Relaxed structures: Fm-3m SrO(100) on P63mc AlN(10-10)

6 cells of SrO(100) on 5 of AlN(10-10), with [001] along [0001]; the film is strained by +0.4% and −3.4% in the plane and +1.1% along its normal. The learned potential PET-MAD placed the film on the substrate, for up to three pairs of terminations. DFT then relaxed up to 6 Å on each side of the interface, with the rest of the substrate held and the rest of the film rigid, and the same atoms of each slab alone.

The interface (70 Al, 70 N, 42 O and 42 Sr atoms), relaxed in r2SCAN+rVV10:
224
Lattice="0 4.9718 0 -15.5079 0 0 0 0 50.4" pbc="T T F"
N -12.408 3.088 7.58
N -9.306 3.088 7.58
N -6.205 3.088 7.58
N -3.103 3.088 7.58
N -0.002 3.088 7.58
Al -12.409 4.838 7.777
Al -9.308 4.838 7.777
Al -6.206 4.838 7.777
Al -3.104 4.838 7.777
Al -0.003 4.838 7.777
Al -13.958 2.504 8.347
Al -10.856 2.504 8.347
Al -7.755 2.504 8.347
Al -4.653 2.504 8.347
Al -1.552 2.504 8.347
N -13.96 0.605 8.41
N -10.858 0.605 8.41
N -7.757 0.605 8.41
N -4.655 0.605 8.41
N -1.553 0.605 8.41
N -13.958 3.065 10.22
N -10.857 3.065 10.22
N -7.755 3.065 10.22
N -4.654 3.065 10.22
N -1.552 3.065 10.22
Al -13.958 4.949 10.256
Al -10.857 4.949 10.256
Al -7.755 4.949 10.256
Al -4.654 4.949 10.256
Al -1.552 4.949 10.256
N -12.408 0.586 11.106
N -9.306 0.586 11.106
N -6.205 0.586 11.106
N -3.103 0.586 11.106
N -0.002 0.586 11.106
Al -12.407 2.49 11.102
Al -9.306 2.49 11.102
Al -6.204 2.49 11.102
Al -3.103 2.49 11.102
Al -0.001 2.49 11.102
N -12.406 3.066 12.901
N -9.305 3.066 12.901
N -6.203 3.066 12.901
N -3.102 3.066 12.901
N 0 3.066 12.901
Al -12.406 4.963 12.901
Al -9.305 4.963 12.901
Al -6.203 4.963 12.901
Al -3.102 4.963 12.901
Al 0 4.963 12.901
N -13.957 0.58 13.796
N -10.855 0.58 13.796
N -7.754 0.58 13.796
N -4.652 0.58 13.796
N -1.551 0.58 13.796
Al -13.957 2.478 13.796
Al -10.855 2.478 13.796
Al -7.754 2.478 13.796
Al -4.652 2.478 13.796
Al -1.551 2.478 13.796
N -13.957 3.066 15.587
N -10.855 3.066 15.587
N -7.754 3.066 15.587
N -4.652 3.066 15.587
N -1.551 3.066 15.587
Al -13.957 4.963 15.587
Al -10.855 4.963 15.587
Al -7.754 4.963 15.587
Al -4.652 4.963 15.587
Al -1.551 4.963 15.587
N -12.406 0.58 16.482
N -9.305 0.58 16.482
N -6.203 0.58 16.482
N -3.102 0.58 16.482
N 0 0.58 16.482
Al -12.406 2.478 16.482
Al -9.305 2.478 16.482
Al -6.203 2.478 16.482
Al -3.102 2.478 16.482
Al 0 2.478 16.482
N -12.406 3.066 18.273
N -9.305 3.066 18.273
N -6.203 3.066 18.273
N -3.102 3.066 18.273
N 0 3.066 18.273
Al -12.406 4.963 18.273
Al -9.305 4.963 18.273
Al -6.203 4.963 18.273
Al -3.102 4.963 18.273
Al 0 4.963 18.273
N -13.957 0.58 19.168
N -10.855 0.58 19.168
N -7.754 0.58 19.168
N -4.652 0.58 19.168
N -1.551 0.58 19.168
Al -13.957 2.478 19.168
Al -10.855 2.478 19.168
Al -7.754 2.478 19.168
Al -4.652 2.478 19.168
Al -1.551 2.478 19.168
Al -4.652 0.005 20.974
N -13.911 3.071 20.965
N -10.9 3.071 20.965
N -7.739 3.064 20.967
N -4.652 3.078 20.955
N -1.564 3.064 20.967
Al -13.926 4.971 20.971
Al -10.886 4.971 20.971
Al -7.748 4.969 20.958
Al -1.556 4.969 20.958
N -15.505 0.591 21.797
N -9.306 0.591 21.796
Al -15.463 2.474 21.769
Al -9.348 2.474 21.769
Al -6.169 2.47 21.837
Al -3.134 2.47 21.837
N -12.406 0.568 21.907
N -6.202 0.579 21.866
N -3.101 0.579 21.866
Al -12.406 2.466 21.977
N -15.488 3.101 23.545
N -9.323 3.101 23.545
Al -15.481 0.011 23.602
Al -9.33 0.011 23.601
Al -6.198 0.004 23.72
Al -3.105 0.004 23.72
N -6.172 3.071 23.693
N -3.131 3.072 23.692
Al -12.405 0.002 23.789
N -12.405 3.049 23.874
Al -7.787 2.33 24.057
Al -1.516 2.33 24.056
N -14 0.584 24.497
N -10.81 0.584 24.497
N -7.794 0.612 24.484
N -4.651 0.563 24.527
N -1.509 0.612 24.484
Al -14.086 2.417 24.606
Al -10.723 2.417 24.605
Al -4.651 2.397 24.654
O -14.684 2.705 26.363
O -10.123 2.705 26.362
O -4.65 2.672 26.482
Sr -14.937 0.168 26.777
Sr -9.868 0.168 26.776
Sr -4.65 0.12 27.006
Sr -7.223 2.574 27.162
Sr -2.077 2.574 27.162
Sr -12.403 2.655 27.299
O -7.173 0.06 27.483
O -2.129 0.06 27.483
O -12.405 0.159 27.506
O -7.236 2.595 29.74
O -2.063 2.595 29.74
Sr -7.252 0.114 29.826
Sr -2.047 0.114 29.826
O -14.992 0.14 29.917
Sr -12.403 0.144 29.852
O -9.816 0.14 29.918
O -4.65 0.132 29.898
Sr -14.979 2.623 29.915
O -12.403 2.63 29.859
Sr -9.828 2.623 29.915
Sr -4.649 2.614 29.91
Sr -14.988 0.129 32.45
O -12.404 0.129 32.45
Sr -9.819 0.129 32.45
O -7.234 0.129 32.45
Sr -4.65 0.129 32.45
O -2.065 0.129 32.45
O -14.988 2.615 32.45
Sr -12.404 2.615 32.45
O -9.819 2.615 32.45
Sr -7.234 2.615 32.45
O -4.65 2.615 32.45
Sr -2.065 2.615 32.45
O -14.988 0.129 35.052
Sr -12.404 0.129 35.052
O -9.819 0.129 35.052
Sr -7.234 0.129 35.052
O -4.65 0.129 35.052
Sr -2.065 0.129 35.052
Sr -14.988 2.615 35.052
O -12.404 2.615 35.052
Sr -9.819 2.615 35.052
O -7.234 2.615 35.052
Sr -4.65 2.615 35.052
O -2.065 2.615 35.052
Sr -14.988 0.129 37.654
O -12.404 0.129 37.654
Sr -9.819 0.129 37.654
O -7.234 0.129 37.654
Sr -4.65 0.129 37.654
O -2.065 0.129 37.654
O -14.988 2.615 37.654
Sr -12.404 2.615 37.654
O -9.819 2.615 37.654
Sr -7.234 2.615 37.654
O -4.65 2.615 37.654
Sr -2.065 2.615 37.654
O -14.991 0.128 40.251
Sr -12.402 0.128 40.255
O -9.822 0.128 40.251
Sr -7.233 0.128 40.255
O -4.652 0.128 40.251
Sr -2.064 0.128 40.255
Sr -14.987 2.614 40.255
O -12.406 2.614 40.251
Sr -9.818 2.614 40.255
O -7.237 2.614 40.251
Sr -4.648 2.614 40.255
O -2.068 2.614 40.251
Sr -14.989 0.126 42.833
O -12.405 0.123 42.753
Sr -9.82 0.126 42.833
O -7.236 0.123 42.753
Sr -4.651 0.126 42.833
O -2.067 0.123 42.753
O -14.99 2.609 42.753
Sr -12.405 2.611 42.833
O -9.82 2.609 42.753
Sr -7.235 2.611 42.833
O -4.651 2.609 42.753
Sr -2.066 2.611 42.833

The strained slab of Fm-3m SrO(100) alone (42 O and 42 Sr atoms), relaxed in r2SCAN+rVV10:
84
Lattice="0 4.9718 0 -15.5079 0 0 0 0 28.8" pbc="T T F"
Sr -14.988 0.127 6.638
Sr -9.818 0.127 6.638
Sr -4.649 0.127 6.638
Sr -12.403 2.613 6.638
Sr -7.234 2.613 6.638
Sr -2.064 2.613 6.638
O -12.403 0.127 6.701
O -7.234 0.127 6.701
O -2.064 0.127 6.701
O -14.987 2.612 6.701
O -9.818 2.612 6.701
O -4.649 2.612 6.701
O -14.988 0.128 9.181
Sr -12.403 0.128 9.208
O -9.818 0.128 9.181
Sr -7.234 0.128 9.208
O -4.649 0.128 9.181
Sr -2.064 0.128 9.208
Sr -14.987 2.614 9.208
O -12.403 2.614 9.181
Sr -9.818 2.614 9.208
O -7.234 2.614 9.181
Sr -4.649 2.614 9.208
O -2.064 2.614 9.181
Sr -14.987 0.129 11.798
O -12.402 0.129 11.798
Sr -9.818 0.129 11.798
O -7.233 0.129 11.798
Sr -4.648 0.129 11.798
O -2.063 0.129 11.798
O -14.987 2.615 11.798
Sr -12.402 2.615 11.798
O -9.818 2.615 11.798
Sr -7.233 2.615 11.798
O -4.648 2.615 11.798
Sr -2.063 2.615 11.798
O -14.987 0.129 14.4
Sr -12.402 0.129 14.4
O -9.818 0.129 14.4
Sr -7.233 0.129 14.4
O -4.648 0.129 14.4
Sr -2.063 0.129 14.4
Sr -14.987 2.615 14.4
O -12.402 2.615 14.4
Sr -9.818 2.615 14.4
O -7.233 2.615 14.4
Sr -4.648 2.615 14.4
O -2.063 2.615 14.4
Sr -14.987 0.129 17.002
O -12.402 0.129 17.002
Sr -9.818 0.129 17.002
O -7.233 0.129 17.002
Sr -4.648 0.129 17.002
O -2.063 0.129 17.002
O -14.987 2.615 17.002
Sr -12.402 2.615 17.002
O -9.818 2.615 17.002
Sr -7.233 2.615 17.002
O -4.648 2.615 17.002
Sr -2.063 2.615 17.002
O -14.99 0.128 19.6
Sr -12.401 0.128 19.604
O -9.82 0.128 19.6
Sr -7.231 0.128 19.604
O -4.651 0.128 19.6
Sr -2.062 0.128 19.604
Sr -14.985 2.614 19.604
O -12.405 2.614 19.6
Sr -9.816 2.614 19.604
O -7.236 2.614 19.6
Sr -4.647 2.614 19.604
O -2.066 2.614 19.6
O -12.404 0.123 22.102
O -7.234 0.123 22.102
O -2.065 0.123 22.102
O -14.988 2.609 22.102
O -9.819 2.609 22.102
O -4.65 2.609 22.102
Sr -14.988 0.126 22.181
Sr -9.819 0.126 22.181
Sr -4.649 0.126 22.181
Sr -12.403 2.612 22.181
Sr -7.234 2.612 22.181
Sr -2.065 2.612 22.181
